Relaxed structures from a DFT study of the aqueous cleavage of the Si-O bond of Si(OSiH3)2F-OSiH3 (a cluster model of SiO2) by H2PO4⁻; 3 further explicit waters

They can include metastable forms and fragments. Learned potentials proposed many of the starting structures.

The reactants' complex (1 F, 17 H, 10 O, 1 P and 4 Si atoms, charge -1, singlet), relaxed in B3LYP-D4 in a continuum of water:
33
pbc="F F F"
F 2.113 2.248 -2.178
Si 1.09 1.256 -1.427
O 1.437 -0.236 -1.885
Si 1.34 -1.537 -2.9
O -0.378 1.749 -1.834
Si -1.956 1.568 -2.287
O 1.383 1.424 0.158
Si 1.492 2.595 1.341
O -1.668 -2.418 1.629
P -1.338 -2.246 0.162
O 0.196 -2.641 -0.092
O -1.419 -0.688 -0.206
O -2.148 -3.012 -0.836
O -0.188 -0.953 3.265
O 1.839 -1.173 1.416
O -1.378 1.04 1.818
H 1.877 -1.125 -4.22
H -0.067 -1.96 -3.06
H 2.173 -2.625 -2.349
H -2.152 0.269 -2.965
H -2.836 1.697 -1.107
H -2.25 2.666 -3.238
H 1.449 1.911 2.647
H 0.384 3.563 1.195
H 2.787 3.294 1.176
H 0.845 -2.119 0.465
H -1.405 -0.057 0.571
H -0.768 -1.585 2.747
H -0.246 -1.212 4.196
H 1.792 -0.314 0.958
H 1.243 -1.066 2.194
H -2.276 1.215 2.135
H -0.967 0.47 2.51

The products' complex (1 F, 17 H, 10 O, 1 P and 4 Si atoms, charge -1, singlet), relaxed in B3LYP-D4 in a continuum of water:
33
pbc="F F F"
F -2.651 0.306 -1.007
Si -1.404 0.193 -0.003
O -0.911 -1.326 -0.022
Si -0.432 -2.777 0.6
O -1.906 0.645 1.448
Si -2.242 1.728 2.648
O 1.191 1.857 2.715
Si 1.492 0.319 3.214
O -0.294 1.206 -0.599
P 1.287 1.481 -0.803
O 1.699 2.51 0.21
O 1.972 0.113 -0.391
O 1.481 1.794 -2.255
O -0.518 1.067 -3.918
O -0.619 -1.595 -3.389
O 1.712 -1.874 -2.052
H 1.016 -2.747 0.892
H -0.73 -3.816 -0.411
H -1.192 -3.046 1.844
H -3.715 1.791 2.801
H -1.718 3.064 2.288
H -1.632 1.241 3.904
H 1.336 0.308 4.688
H 0.532 -0.653 2.631
H 2.867 -0.12 2.858
H 1.385 2.113 1.767
H 1.873 -0.646 -1.058
H -1.307 1.56 -3.646
H 0.201 1.373 -3.304
H -0.671 -0.62 -3.568
H -1.364 -1.792 -2.803
H 0.857 -1.79 -2.555
H 2.407 -1.867 -2.727

An intermediate (1 F, 17 H, 10 O, 1 P and 4 Si atoms, charge -1, singlet), relaxed in B3LYP-D4 in a continuum of water:
33
pbc="F F F"
F -0.135 0.53 3
Si 0.305 0.074 1.38
O 1.403 1.315 1.324
Si 1.886 2.498 2.36
O 0.712 -1.438 1.931
Si 1.066 -2.877 1.214
O -1.278 0.339 0.89
Si -2.561 0.908 1.781
O 1.669 -1.122 -2.472
P 1.854 -0.072 -1.304
O 1.569 1.357 -1.924
O 0.721 -0.402 -0.304
O 3.245 -0.101 -0.787
O -0.784 1.641 -3.036
O -0.612 -2.351 -2.629
O -2.073 -0.302 -1.645
H 2.925 3.285 1.653
H 2.475 1.933 3.599
H 0.764 3.401 2.717
H -0.013 -3.304 0.289
H 1.181 -3.876 2.304
H 2.35 -2.831 0.476
H -2.298 2.264 2.314
H -3.694 0.98 0.826
H -2.926 -0.016 2.879
H 0.656 1.479 -2.343
H -1.765 -0.113 -0.724
H -1.35 0.976 -2.568
H -1.178 2.503 -2.833
H 0.774 -1.6 -2.523
H -0.614 -3.074 -1.981
H -3.041 -0.331 -1.607
H -1.233 -1.673 -2.258

An intermediate (1 F, 17 H, 10 O, 1 P and 4 Si atoms, charge -1, singlet), relaxed in B3LYP-D4 in a continuum of water:
33
pbc="F F F"
F -0.143 2.104 1.027
Si -0.606 0.581 0.45
O -0.313 0.972 -1.12
Si -0.094 2.346 -2.011
O -2.12 0.689 1.052
Si -3.584 -0.064 0.992
O -1.096 -1.175 -0.344
Si -1.148 -1.484 -2.001
O 2.828 -0.325 2.231
P 1.819 -1.086 1.418
O 1.471 -2.478 1.865
O 2.27 -1.172 -0.109
O 0.477 -0.218 1.393
O 3.476 1.049 -0.89
O 2.682 2.287 1.418
O -0.985 -3.151 1.219
H -1.164 3.329 -1.716
H -0.159 1.942 -3.433
H 1.229 2.947 -1.724
H -3.515 -1.397 1.637
H -4.04 -0.215 -0.41
H -4.539 0.792 1.733
H 0.188 -1.375 -2.619
H -1.624 -2.884 -2.1
H -2.119 -0.581 -2.648
H -0.055 -2.975 1.557
H 2.714 -0.34 -0.458
H 3.204 1.639 -0.141
H 3.136 1.472 -1.692
H 1.718 2.397 1.321
H 2.772 1.39 1.829
H -1.576 -3.022 1.977
H -1.104 -1.995 0.298

A reactant or product on its own (1 F, 8 H, 6 O, 1 P and 3 Si atoms, singlet), relaxed in B3LYP-D4 in a continuum of water:
19
pbc="F F F"
O -2.86 -0.666 1.627
P -1.488 -0.977 1.212
O -0.38 0.106 1.542
O -1.028 -2.353 1.828
O -1.28 -1.099 -0.343
Si -0.396 -0.297 -1.48
F -0.899 -0.903 -2.864
O -0.733 1.262 -1.463
Si -0.648 2.741 -0.713
O 1.157 -0.619 -1.308
Si 2.448 -1.029 -0.35
H -0.337 0.422 2.462
H -0.109 -2.624 1.645
H -0.807 3.769 -1.763
H -1.743 2.836 0.276
H 0.667 2.874 -0.048
H 2.96 0.191 0.311
H 3.48 -1.619 -1.229
H 1.995 -2.013 0.66
